Relaxed structures from a DFT study of C on N's site next to Ge on Al's site in AlN (P63mc)

They can include metastable forms and reference structures, such as a clean host or a free molecule. Learned potentials proposed many of the starting structures, and made any amorphous part.

A periodic cell (Al149CGeN149, charge +1, net moment 1 μB), relaxed in r2SCAN:
300
Lattice="15.5355 0 0 -7.7677 13.4541 0 0 0 14.9367" pbc="T T T"
Al -0.002 1.793 0
Al 3.105 1.788 0
Al 12.43 1.793 -0.001
Al -1.553 4.485 -0.001
Al 1.55 4.486 0.001
Al -0.002 7.176 0
Al 3.104 7.178 0.001
Al 6.218 7.179 0
Al 1.553 9.865 -0.001
Al 4.661 9.868 0
Al 7.769 9.868 0
Al -6.215 12.555 0
Al 3.108 12.556 -0.001
Al 6.214 12.557 0
N 0 1.794 1.901
N 3.108 1.794 1.907
N 6.219 1.773 1.893
N 9.323 1.793 1.899
N 12.429 1.794 1.899
N -1.55 4.486 1.899
N 1.557 4.485 1.905
N 4.672 4.478 1.918
N 7.788 4.491 1.893
N 10.883 4.487 1.896
N -3.105 7.176 1.899
N 0.001 7.175 1.901
N 3.109 7.172 1.905
N 6.214 7.174 1.907
N 9.327 7.179 1.896
N -4.66 9.865 1.897
N -1.553 9.864 1.899
N 1.554 9.862 1.899
N 4.66 9.866 1.901
N 7.767 9.866 1.901
N 0.002 12.549 1.896
N -6.214 12.557 1.901
N -3.108 12.55 1.896
N 3.107 12.556 1.899
N 6.214 12.557 1.9
Al 6.249 3.567 2.381
Al 1.548 0.893 2.488
Al 4.654 0.881 2.485
Al 7.781 0.88 2.485
Al 10.879 0.894 2.488
Al 13.981 0.896 2.489
Al -0.003 3.586 2.487
Al 3.102 3.584 2.471
Al 9.342 3.584 2.485
Al 12.434 3.587 2.486
Al -1.554 6.279 2.488
Al 1.549 6.281 2.49
Al 4.661 6.285 2.471
Al 7.778 6.292 2.485
Al 10.88 6.281 2.486
Al -3.107 8.969 2.488
Al -0.001 8.969 2.488
Al 3.106 8.973 2.487
Al 6.214 8.975 2.488
Al 9.324 8.973 2.487
Al -4.663 11.655 2.487
Al -1.553 11.654 2.486
Al 1.556 11.655 2.486
Al 4.661 11.661 2.489
Al 7.766 11.661 2.488
N 1.551 0.903 4.39
N 4.635 0.861 4.384
N 7.775 0.874 4.383
N 10.873 0.898 4.389
N 13.98 0.897 4.389
N -0.002 3.587 4.389
N 3.086 3.605 4.4
N 9.344 3.592 4.383
N 12.435 3.587 4.387
N -1.554 6.278 4.39
N 1.547 6.282 4.394
N 4.635 6.288 4.4
N 7.786 6.318 4.384
N 10.878 6.282 4.389
N -3.108 8.97 4.389
N 0 8.97 4.39
N 3.106 8.971 4.389
N 6.207 8.968 4.39
N 9.322 8.98 4.387
N -4.669 11.654 4.387
N -1.555 11.655 4.389
N 1.557 11.655 4.387
N 4.659 11.661 4.389
N 7.764 11.662 4.389
C 6.187 3.603 4.458
Al 6.199 1.699 4.969
Al -0.007 1.793 4.982
Al 3.103 1.771 4.987
Al 9.32 1.794 4.976
Al 12.427 1.794 4.978
Al -1.557 4.486 4.98
Al 1.514 4.502 4.994
Ge 4.627 4.504 5.008
Al 7.842 4.545 4.969
Al 10.893 4.489 4.978
Al -3.105 7.178 4.979
Al -0.011 7.182 4.982
Al 3.072 7.201 4.994
Al 6.232 7.19 4.987
Al 9.339 7.198 4.98
Al -4.661 9.866 4.98
Al -1.555 9.863 4.979
Al 1.55 9.868 4.98
Al 4.658 9.872 4.982
Al 7.767 9.871 4.978
Al -3.118 12.53 4.98
Al 0.005 12.539 4.978
Al -6.218 12.555 4.978
Al 3.106 12.558 4.978
Al 6.211 12.559 4.979
N -0.002 1.796 6.881
N 3.105 1.799 6.88
N 6.207 1.789 6.875
N 9.318 1.796 6.876
N 12.426 1.795 6.878
N -1.556 4.486 6.879
N 1.545 4.489 6.886
N 4.634 4.5 6.899
N 7.768 4.493 6.875
N 10.875 4.487 6.878
N -3.108 7.177 6.879
N -0.003 7.177 6.881
N 3.099 7.18 6.886
N 6.208 7.175 6.88
N 9.321 7.179 6.88
N -4.662 9.867 6.88
N -1.556 9.866 6.879
N 1.551 9.867 6.879
N 4.657 9.867 6.881
N 7.765 9.867 6.878
N -6.216 12.559 6.878
N -3.111 12.556 6.88
N -0.002 12.556 6.878
N 3.104 12.558 6.878
N 6.212 12.558 6.879
Al 1.545 0.894 7.472
Al 4.651 0.889 7.476
Al 7.773 0.891 7.468
Al 10.875 0.897 7.467
Al 13.978 0.897 7.47
Al -0.012 3.587 7.477
Al 3.07 3.577 7.496
Al 6.228 3.579 7.466
Al 9.329 3.585 7.468
Al 12.427 3.588 7.47
Al -1.558 6.28 7.472
Al 1.543 6.284 7.482
Al 4.652 6.316 7.496
Al 7.769 6.291 7.476
Al 10.876 6.281 7.471
Al -3.109 8.97 7.47
Al -0.004 8.972 7.472
Al 3.102 8.98 7.477
Al 6.213 8.978 7.472
Al 9.321 8.974 7.472
Al -4.665 11.658 7.472
Al -1.556 11.658 7.47
Al 1.553 11.661 7.47
Al 4.659 11.663 7.47
Al 7.765 11.662 7.469
N 1.553 0.899 9.37
N 4.658 0.899 9.371
N 7.764 0.899 9.366
N 10.872 0.898 9.366
N 13.981 0.898 9.369
N -0.001 3.589 9.373
N 3.106 3.59 9.379
N 6.207 3.591 9.359
N 9.317 3.59 9.366
N 12.427 3.588 9.369
N -1.555 6.279 9.37
N 1.552 6.279 9.377
N 4.658 6.278 9.379
N 7.765 6.28 9.371
N 10.873 6.279 9.369
N -3.109 8.97 9.369
N -0.001 8.97 9.37
N 3.106 8.969 9.373
N 6.212 8.969 9.37
N 9.319 8.971 9.37
N -4.663 11.661 9.37
N -1.555 11.661 9.369
N 1.552 11.661 9.369
N 4.659 11.661 9.369
N 7.766 11.661 9.368
Al -0.003 1.793 9.962
Al 3.103 1.791 9.967
Al 6.212 1.794 9.96
Al 9.321 1.794 9.956
Al 12.427 1.794 9.958
Al -1.557 4.486 9.962
Al 1.547 4.488 9.97
Al 4.659 4.485 9.973
Al 7.767 4.486 9.96
Al 10.875 4.486 9.958
Al -3.108 7.177 9.959
Al -0.005 7.178 9.963
Al 3.101 7.18 9.97
Al 6.215 7.18 9.967
Al 9.323 7.178 9.96
Al -4.662 9.867 9.959
Al -1.555 9.866 9.959
Al 1.551 9.868 9.962
Al 4.659 9.869 9.962
Al 7.767 9.868 9.96
Al -6.217 12.557 9.96
Al -3.109 12.554 9.96
Al -0.002 12.556 9.958
Al 3.106 12.558 9.958
Al 6.213 12.558 9.959
N 0 1.794 11.861
N 3.106 1.795 11.865
N 6.214 1.796 11.861
N 9.321 1.794 11.856
N 12.428 1.794 11.857
N -1.553 4.485 11.86
N 1.554 4.484 11.867
N 4.662 4.484 11.87
N 7.766 4.484 11.861
N 10.875 4.485 11.856
N -3.107 7.176 11.858
N 0 7.175 11.861
N 3.107 7.175 11.867
N 6.213 7.175 11.865
N 9.321 7.176 11.858
N -4.661 9.866 11.858
N -1.554 9.866 11.858
N 1.553 9.866 11.86
N 4.66 9.866 11.861
N 7.766 9.867 11.859
N -6.215 12.558 11.859
N -3.108 12.557 11.858
N 0 12.557 11.856
N 3.107 12.557 11.857
N 6.214 12.557 11.858
Al 4.659 0.894 12.447
Al 7.771 0.894 12.443
Al 10.876 0.896 12.446
Al 13.981 0.896 12.448
Al 9.325 3.586 12.443
Al 12.429 3.587 12.446
Al -1.555 6.279 12.449
Al 7.77 6.281 12.447
Al 10.876 6.279 12.446
Al -3.108 8.969 12.447
Al -0.001 8.97 12.449
Al 9.321 8.971 12.447
Al -4.662 11.659 12.447
Al -1.554 11.658 12.446
Al 1.554 11.66 12.446
Al 4.66 11.661 12.448
Al 7.766 11.661 12.448
Al 1.55 0.895 12.451
Al -0.003 3.587 12.451
Al 3.105 3.586 12.454
Al 6.217 3.586 12.453
Al 1.551 6.28 12.453
Al 4.66 6.281 12.454
Al 3.106 8.972 12.451
Al 6.214 8.973 12.451
N 4.659 0.894 14.349
N 7.772 0.892 14.344
N 10.876 0.896 14.346
N 13.982 0.896 14.348
N 9.327 3.586 14.344
N 12.431 3.587 14.346
N -1.553 6.278 14.348
N 7.769 6.281 14.349
N 10.876 6.279 14.345
N -3.107 8.969 14.346
N 0 8.969 14.348
N 9.321 8.971 14.346
N -4.662 11.659 14.346
N -1.553 11.658 14.345
N 1.556 11.658 14.346
N 4.661 11.66 14.348
N 7.767 11.66 14.348
N 1.554 0.897 14.351
N 0.001 3.587 14.351
N 3.109 3.587 14.359
N 6.22 3.584 14.364
N 1.554 6.278 14.353
N 4.662 6.276 14.359
N 3.108 8.968 14.351
N 6.214 8.969 14.351
Al 6.218 1.776 14.919
Al 9.326 1.791 14.933
Al 4.662 4.484 14.925
Al 7.784 4.49 14.919
Al 10.882 4.486 14.933
Al -3.106 7.176 14.935
Al 9.328 7.179 14.933
Al -4.66 9.866 14.934
Al -1.554 9.864 14.935
Al -3.108 12.549 14.933
Al 0.002 12.55 14.933

A periodic cell (Al149CGeN149), relaxed in r2SCAN:
300
Lattice="15.5355 0 0 -7.7677 13.4541 0 0 0 14.9367" pbc="T T T"
Al -0.001 1.795 0.001
Al 3.106 1.796 -0.001
Al 6.212 1.795 0
Al 9.32 1.793 0.002
Al 12.427 1.794 0.001
Al -1.554 4.485 0.001
Al 10.874 4.484 0.001
Al -3.107 7.176 0.001
Al 0 7.175 -0.001
Al -4.661 9.867 0.001
Al -1.554 9.867 0.001
Al 1.553 9.866 -0.001
Al -6.215 12.559 0.001
Al -3.108 12.558 0.001
Al -0.001 12.557 0.001
Al 3.105 12.557 0.002
Al 6.213 12.558 0.001
N -0.002 1.794 1.901
N 3.105 1.792 1.898
N 6.214 1.792 1.899
N 9.32 1.795 1.902
N 12.427 1.794 1.901
N -1.555 4.485 1.901
N 1.553 4.486 1.899
N 4.658 4.471 1.871
N 7.764 4.487 1.903
N 10.873 4.485 1.902
N -3.109 7.176 1.901
N -0.004 7.176 1.898
N 3.093 7.181 1.871
N 6.225 7.182 1.868
N 9.322 7.176 1.901
N -4.661 9.867 1.901
N -1.555 9.867 1.901
N 1.551 9.868 1.899
N 4.66 9.864 1.903
N 7.768 9.868 1.901
N -6.215 12.557 1.901
N -3.108 12.557 1.901
N -0.001 12.557 1.9
N 3.106 12.557 1.902
N 6.213 12.557 1.902
Al 1.553 0.898 2.489
Al 4.659 0.898 2.489
Al 7.765 0.897 2.49
Al 10.874 0.897 2.49
Al 13.981 0.898 2.49
Al 0.002 3.59 2.491
Al 3.11 3.589 2.49
Al 6.204 3.588 2.492
Al 9.318 3.589 2.489
Al 12.428 3.588 2.49
Al -1.554 6.279 2.489
Al 1.555 6.282 2.49
Al 4.656 6.277 2.466
Al 7.761 6.284 2.464
Al 10.876 6.278 2.488
Al -3.107 8.97 2.489
Al -0.001 8.969 2.489
Al 3.101 8.961 2.492
Al 6.214 8.963 2.464
Al 9.322 8.971 2.487
Al -4.661 11.662 2.489
Al -1.554 11.661 2.49
Al 1.551 11.659 2.49
Al 4.659 11.659 2.489
Al 7.767 11.662 2.488
N 1.549 0.892 4.389
N 4.659 0.891 4.391
N 7.771 0.892 4.39
N 10.875 0.898 4.39
N 13.981 0.897 4.391
N -0.001 3.588 4.391
N 3.099 3.567 4.39
N 6.224 3.559 4.392
N 9.319 3.594 4.391
N 12.427 3.588 4.391
N -1.561 6.278 4.389
N 1.531 6.283 4.39
C 4.668 6.284 4.405
N 7.783 6.296 4.394
N 10.874 6.279 4.39
N -3.109 8.969 4.39
N -0.007 8.972 4.391
N 3.087 8.993 4.392
N 6.237 8.976 4.394
N 9.327 8.974 4.391
N -4.662 11.66 4.39
N -1.555 11.66 4.391
N 1.55 11.667 4.39
N 4.664 11.656 4.391
N 7.767 11.661 4.39
Al 0 1.795 4.979
Al 3.102 1.786 4.98
Al 6.216 1.78 4.981
Al 9.319 1.793 4.977
Al 12.428 1.795 4.979
Al -1.553 4.485 4.979
Al 1.559 4.489 4.977
Al 4.66 4.455 4.995
Al 7.757 4.469 4.982
Al 10.875 4.485 4.98
Al -3.106 7.176 4.979
Al -0.01 7.177 4.98
Al 3.081 7.192 4.995
Ge 6.187 7.161 4.98
Al 9.345 7.19 4.989
Al -4.655 9.871 4.981
Al -1.556 9.868 4.98
Al 1.542 9.876 4.981
Al 4.641 9.867 4.982
Al 7.791 9.881 4.988
Al -6.214 12.559 4.979
Al -3.108 12.556 4.98
Al -0.002 12.557 4.98
Al 3.105 12.557 4.977
Al 6.214 12.559 4.98
N -0.002 1.793 6.88
N 3.104 1.787 6.881
N 6.216 1.787 6.883
N 9.32 1.794 6.878
N 12.427 1.794 6.88
N -1.556 4.485 6.879
N 1.553 4.485 6.881
N 4.661 4.458 6.908
N 7.765 4.488 6.88
N 10.874 4.486 6.88
N -3.109 7.177 6.88
N -0.009 7.178 6.881
N 3.083 7.191 6.908
N 6.239 7.191 6.894
N 9.326 7.179 6.883
N -4.661 9.867 6.881
N -1.557 9.868 6.881
N 1.547 9.873 6.883
N 4.661 9.864 6.88
N 7.772 9.871 6.883
N -6.215 12.556 6.88
N -3.108 12.555 6.881
N -0.002 12.557 6.881
N 3.106 12.557 6.878
N 6.214 12.557 6.88
Al 4.638 6.267 7.44
Al 1.551 0.896 7.47
Al 4.659 0.895 7.47
Al 7.768 0.894 7.471
Al 10.874 0.897 7.468
Al 13.981 0.898 7.469
Al -0.001 3.588 7.467
Al 3.101 3.579 7.475
Al 6.214 3.578 7.478
Al 9.322 3.586 7.469
Al 12.428 3.588 7.469
Al -1.557 6.278 7.47
Al 1.542 6.279 7.475
Al 7.79 6.271 7.484
Al 10.88 6.278 7.473
Al -3.107 8.97 7.471
Al -0.003 8.97 7.47
Al 3.098 8.976 7.478
Al 6.218 8.994 7.484
Al 9.325 8.973 7.476
Al -4.661 11.661 7.471
Al -1.555 11.66 7.47
Al 1.551 11.663 7.471
Al 4.659 11.663 7.469
Al 7.769 11.667 7.473
N 1.551 0.895 9.37
N 4.659 0.896 9.37
N 7.768 0.896 9.37
N 10.874 0.897 9.369
N 13.98 0.897 9.369
N -0.004 3.586 9.368
N 3.101 3.584 9.374
N 6.219 3.584 9.375
N 9.321 3.588 9.368
N 12.426 3.588 9.369
N -1.557 6.278 9.37
N 1.547 6.277 9.374
N 4.664 6.281 9.351
N 7.769 6.279 9.373
N 10.874 6.279 9.371
N -3.109 8.969 9.371
N -0.002 8.97 9.37
N 3.106 8.977 9.375
N 6.214 8.971 9.373
N 9.321 8.97 9.373
N -4.662 11.66 9.371
N -1.555 11.661 9.37
N 1.552 11.663 9.37
N 4.66 11.662 9.368
N 7.766 11.661 9.371
Al 4.659 4.485 9.947
Al 3.106 7.176 9.947
Al -0.002 1.794 9.959
Al 3.105 1.792 9.96
Al 6.214 1.791 9.96
Al 9.321 1.794 9.959
Al 12.427 1.794 9.959
Al -1.555 4.484 9.959
Al 1.549 4.483 9.959
Al 7.769 4.481 9.962
Al 10.874 4.484 9.96
Al -3.108 7.176 9.961
Al -0.004 7.176 9.96
Al 6.21 7.174 9.959
Al 9.323 7.177 9.964
Al -4.66 9.868 9.962
Al -1.555 9.867 9.96
Al 1.55 9.869 9.96
Al 4.657 9.87 9.962
Al 7.769 9.869 9.964
Al -6.215 12.558 9.961
Al -3.108 12.557 9.96
Al -0.001 12.557 9.96
Al 3.106 12.558 9.959
Al 6.212 12.559 9.96
N 4.659 4.485 11.849
N 3.106 7.176 11.849
N -0.002 1.794 11.859
N 3.106 1.791 11.858
N 6.213 1.792 11.858
N 9.321 1.794 11.859
N 12.427 1.794 11.859
N -1.556 4.485 11.859
N 1.549 4.483 11.856
N 7.769 4.485 11.858
N 10.874 4.485 11.86
N -3.109 7.176 11.86
N -0.004 7.177 11.858
N 6.214 7.176 11.856
N 9.322 7.177 11.86
N -4.662 9.867 11.86
N -1.556 9.867 11.859
N 1.55 9.868 11.858
N 4.66 9.869 11.858
N 7.768 9.868 11.86
N -6.216 12.557 11.86
N -3.108 12.557 11.859
N -0.001 12.557 11.86
N 3.106 12.558 11.859
N 6.213 12.558 11.86
Al 1.552 0.898 12.449
Al 4.659 0.897 12.448
Al 7.767 0.897 12.449
Al 10.874 0.897 12.449
Al 13.981 0.898 12.449
Al -0.002 3.588 12.449
Al 3.104 3.587 12.44
Al 6.213 3.587 12.441
Al 12.428 3.588 12.449
Al -1.555 6.278 12.449
Al 1.551 6.278 12.44
Al 4.657 6.277 12.44
Al 7.768 6.277 12.445
Al 10.875 6.278 12.45
Al -3.108 8.97 12.449
Al -0.002 8.97 12.448
Al 3.105 8.97 12.441
Al 6.212 8.972 12.445
Al 9.321 8.97 12.45
Al -4.661 11.661 12.449
Al -1.555 11.66 12.449
Al 1.552 11.661 12.449
Al 7.767 11.662 12.45
Al 9.321 3.587 12.45
Al 4.659 11.661 12.45
N 1.551 0.897 14.348
N 4.659 0.897 14.347
N 7.767 0.897 14.348
N 10.874 0.897 14.349
N 13.98 0.897 14.349
N -0.002 3.587 14.348
N 3.102 3.586 14.337
N 6.216 3.586 14.339
N 12.427 3.588 14.349
N -1.556 6.278 14.348
N 1.548 6.277 14.337
N 4.658 6.278 14.336
N 7.77 6.277 14.342
N 10.874 6.278 14.349
N -3.108 8.97 14.349
N -0.002 8.97 14.347
N 3.105 8.973 14.339
N 6.213 8.974 14.342
N 9.321 8.97 14.349
N -4.662 11.661 14.349
N -1.555 11.66 14.348
N 1.552 11.661 14.348
N 7.767 11.661 14.349
N 9.32 3.588 14.35
N 4.659 11.661 14.35
Al 1.554 4.486 14.935
Al 4.658 4.48 14.923
Al 7.764 4.483 14.935
Al 3.101 7.177 14.923
Al 6.213 7.176 14.918
Al 9.321 7.175 14.935
Al 4.657 9.865 14.934
Al 7.767 9.868 14.935

A periodic cell (Al149CGeN149, charge -2), relaxed in r2SCAN:
300
Lattice="15.5355 0 0 -7.7677 13.4541 0 0 0 14.9367" pbc="T T T"
Al 0.002 1.797 0.008
Al 3.11 1.8 0.012
Al 6.214 1.796 0.006
Al 9.323 1.795 0.003
Al 12.43 1.795 0.004
Al -1.551 4.486 0.008
Al 1.557 4.487 0.014
Al 10.877 4.486 0.001
Al -3.105 7.175 0.006
Al 0.006 7.176 0.012
Al -4.66 9.867 0.001
Al -1.553 9.866 0.006
Al 1.555 9.866 0.006
Al -6.214 12.56 0.006
Al -3.107 12.559 0.006
Al 0.001 12.558 0.004
Al 3.108 12.559 0.003
Al 6.216 12.56 0.001
N 7.769 4.458 1.838
N 6.246 7.194 1.805
N 9.348 7.188 1.839
N 4.638 9.881 1.838
N 7.791 9.884 1.839
N 0.004 1.799 1.907
N 3.113 1.801 1.909
N 6.215 1.789 1.901
N 9.324 1.791 1.9
N 12.432 1.796 1.904
N -1.548 4.486 1.907
N 1.562 4.49 1.911
N 4.671 4.491 1.87
N 10.879 4.487 1.9
N -3.099 7.176 1.903
N 0.009 7.177 1.909
N 3.118 7.182 1.87
N -4.653 9.871 1.898
N -1.552 9.867 1.905
N 1.55 9.87 1.901
N -6.21 12.564 1.903
N -3.106 12.558 1.905
N 0 12.557 1.902
N 3.106 12.562 1.9
N 6.218 12.56 1.9
Al 7.786 6.268 2.388
Al 6.214 8.991 2.389
Al 1.56 0.903 2.497
Al 4.664 0.901 2.497
Al 7.768 0.9 2.493
Al 10.876 0.898 2.493
Al 13.986 0.897 2.495
Al 0.012 3.595 2.501
Al 3.133 3.609 2.502
Al 6.214 3.599 2.483
Al 9.314 3.595 2.484
Al 12.43 3.592 2.495
Al -1.545 6.282 2.497
Al 1.585 6.291 2.502
Al 4.711 6.308 2.502
Al 10.867 6.286 2.491
Al -3.107 8.97 2.493
Al 0.005 8.971 2.497
Al 3.117 8.965 2.483
Al 9.315 8.966 2.465
Al -4.661 11.661 2.493
Al -1.553 11.661 2.494
Al 1.556 11.66 2.493
Al 4.663 11.651 2.484
Al 7.77 11.65 2.491
N 7.918 6.181 4.215
N 6.204 9.148 4.216
N 1.561 0.903 4.395
N 4.664 0.891 4.396
N 7.772 0.888 4.392
N 10.878 0.899 4.392
N 13.988 0.903 4.393
N 0.012 3.595 4.399
N 3.126 3.591 4.401
N 6.233 3.557 4.384
N 9.337 3.567 4.384
N 12.436 3.591 4.393
N -1.545 6.282 4.395
N 1.566 6.294 4.401
N 10.892 6.287 4.391
C 4.787 6.352 4.439
N -3.107 8.972 4.392
N -0.004 8.976 4.396
N 3.089 9.001 4.384
N 9.318 8.968 4.369
N -4.658 11.659 4.392
N -1.555 11.66 4.393
N 1.548 11.668 4.392
N 4.651 11.685 4.384
N 7.783 11.672 4.391
Al 7.774 4.483 4.95
Al 4.662 9.874 4.95
Al 0.007 1.799 4.982
Al 3.116 1.805 4.982
Al 6.22 1.792 4.983
Al 9.324 1.791 4.978
Al 12.431 1.796 4.979
Al -1.545 4.489 4.982
Al 1.58 4.5 4.986
Al 4.701 4.519 5.009
Al 10.873 4.492 4.973
Al -3.104 7.176 4.98
Al 0.013 7.178 4.982
Al 3.157 7.194 5.009
Al 9.295 7.168 4.977
Al 7.748 9.848 4.977
Al -4.674 9.859 4.974
Al -1.556 9.866 4.983
Al 1.554 9.873 4.983
Al -6.212 12.56 4.98
Al -3.109 12.556 4.983
Al -0.001 12.557 4.982
Al 3.105 12.561 4.978
Al 6.219 12.552 4.973
Ge 6.395 7.28 5.053
N -0.001 1.793 6.883
N 3.103 1.782 6.883
N 6.216 1.791 6.887
N 9.319 1.793 6.879
N 12.428 1.794 6.879
N -1.555 4.485 6.883
N 1.55 4.483 6.892
N 4.648 4.454 6.928
N 7.76 4.5 6.864
N 10.874 4.484 6.878
N -3.108 7.177 6.88
N -0.013 7.178 6.883
N 3.073 7.181 6.928
N 9.32 7.168 6.888
N -4.668 9.863 6.878
N -1.557 9.868 6.883
N 1.552 9.87 6.887
N 4.67 9.853 6.865
N 7.76 9.87 6.888
N -6.214 12.557 6.88
N -3.108 12.554 6.883
N -0.003 12.556 6.883
N 3.105 12.557 6.879
N 6.213 12.557 6.878
Al 1.552 0.892 7.47
Al 4.66 0.898 7.471
Al 7.767 0.898 7.47
Al 10.873 0.897 7.467
Al 13.98 0.894 7.467
Al -0.001 3.588 7.472
Al 3.101 3.573 7.484
Al 6.213 3.598 7.482
Al 9.31 3.597 7.461
Al 12.424 3.589 7.467
Al -1.559 6.28 7.47
Al 1.537 6.282 7.484
Al 7.754 6.288 7.535
Al 10.869 6.28 7.47
Al -3.114 8.968 7.467
Al 0 8.969 7.471
Al 3.115 8.964 7.482
Al 6.215 8.954 7.536
Al 9.304 8.96 7.469
Al 4.662 11.647 7.461
Al -4.665 11.656 7.467
Al -1.555 11.66 7.471
Al 1.553 11.66 7.47
Al 7.766 11.655 7.47
Al 4.589 6.238 7.577
N 6.148 7.138 7.708
N 1.548 0.893 9.371
N 4.658 0.891 9.373
N 7.767 0.891 9.37
N 10.875 0.897 9.367
N 13.979 0.899 9.368
N -0.009 3.583 9.374
N 3.079 3.552 9.384
N 6.215 3.579 9.386
N 9.33 3.567 9.364
N 12.428 3.585 9.368
N -1.561 6.276 9.371
N 1.508 6.273 9.384
N 10.897 6.277 9.37
N -3.106 8.971 9.368
N -0.007 8.97 9.373
N 3.1 8.975 9.386
N 9.323 8.971 9.375
N -4.659 11.661 9.368
N -1.555 11.66 9.372
N 1.548 11.664 9.37
N 4.647 11.679 9.364
N 7.777 11.681 9.371
N 4.516 6.196 9.496
N 7.867 6.218 9.456
N 6.211 9.086 9.456
Al 6.187 7.16 9.708
Al -0.003 1.792 9.959
Al 3.098 1.778 9.967
Al 6.213 1.789 9.959
Al 9.323 1.788 9.955
Al 12.427 1.793 9.956
Al 4.632 4.443 9.994
Al -1.557 4.484 9.959
Al 1.547 4.481 9.965
Al 7.782 4.463 9.983
Al 10.871 4.484 9.951
Al -3.104 7.176 9.959
Al -0.018 7.176 9.967
Al 3.056 7.172 9.994
Al 9.344 7.171 9.978
Al -4.662 9.866 9.954
Al -1.556 9.867 9.96
Al 1.549 9.869 9.959
Al 4.648 9.89 9.984
Al 7.775 9.889 9.978
Al -6.213 12.56 9.959
Al -3.108 12.555 9.96
Al -0.002 12.556 9.961
Al 3.102 12.562 9.955
Al 6.211 12.555 9.951
N 6.209 7.173 11.779
N -0.001 1.794 11.862
N 3.103 1.784 11.867
N 6.213 1.778 11.858
N 9.323 1.787 11.856
N 12.428 1.794 11.858
N 4.654 4.449 11.883
N -1.555 4.485 11.862
N 1.548 4.482 11.867
N 7.77 4.456 11.875
N 10.878 4.481 11.852
N -3.101 7.178 11.859
N -0.011 7.178 11.867
N 3.072 7.188 11.883
N 9.345 7.185 11.87
N -4.649 9.873 11.853
N -1.555 9.868 11.861
N 1.539 9.874 11.858
N 4.637 9.884 11.875
N 7.788 9.883 11.87
N -6.21 12.562 11.859
N -3.107 12.555 11.861
N -0.003 12.556 11.861
N 3.101 12.563 11.856
N 6.212 12.562 11.853
Al 7.768 0.895 12.449
Al 10.874 0.897 12.449
Al 13.981 0.897 12.449
Al 6.212 3.574 12.449
Al 9.327 3.582 12.447
Al 12.428 3.588 12.449
Al 4.667 6.283 12.378
Al 7.752 6.286 12.376
Al 10.881 6.276 12.445
Al -3.107 8.97 12.449
Al 3.093 8.975 12.449
Al 6.212 8.953 12.376
Al 9.331 8.975 12.439
Al -4.66 11.661 12.449
Al 1.552 11.662 12.449
Al 4.658 11.669 12.447
Al 7.768 11.668 12.445
Al 1.552 0.896 12.456
Al 4.659 0.894 12.453
Al -0.001 3.588 12.454
Al 3.1 3.581 12.46
Al -1.555 6.279 12.456
Al 1.544 6.277 12.46
Al -0.003 8.97 12.453
Al -1.555 11.66 12.451
N 7.769 0.896 14.349
N 10.877 0.899 14.349
N 13.984 0.902 14.35
N 6.211 3.575 14.335
N 9.337 3.58 14.338
N 12.433 3.588 14.35
N 4.66 6.278 14.296
N 7.778 6.274 14.294
N 10.891 6.272 14.337
N -3.104 8.97 14.349
N 3.094 8.974 14.336
N 6.215 8.981 14.294
N 9.336 8.978 14.326
N -4.659 11.663 14.349
N 1.553 11.663 14.349
N 4.661 11.678 14.339
N 7.77 11.678 14.337
N 1.555 0.901 14.355
N 4.66 0.895 14.352
N 0.001 3.589 14.355
N 3.1 3.585 14.354
N -1.55 6.279 14.355
N 1.547 6.275 14.354
N -0.002 8.97 14.352
N -1.554 11.661 14.351
Al 4.665 4.496 14.918
Al 7.768 4.48 14.892
Al 3.119 7.174 14.918
Al 6.218 7.178 14.867
Al 9.326 7.178 14.891
Al 4.656 9.869 14.892
Al 7.772 9.87 14.891
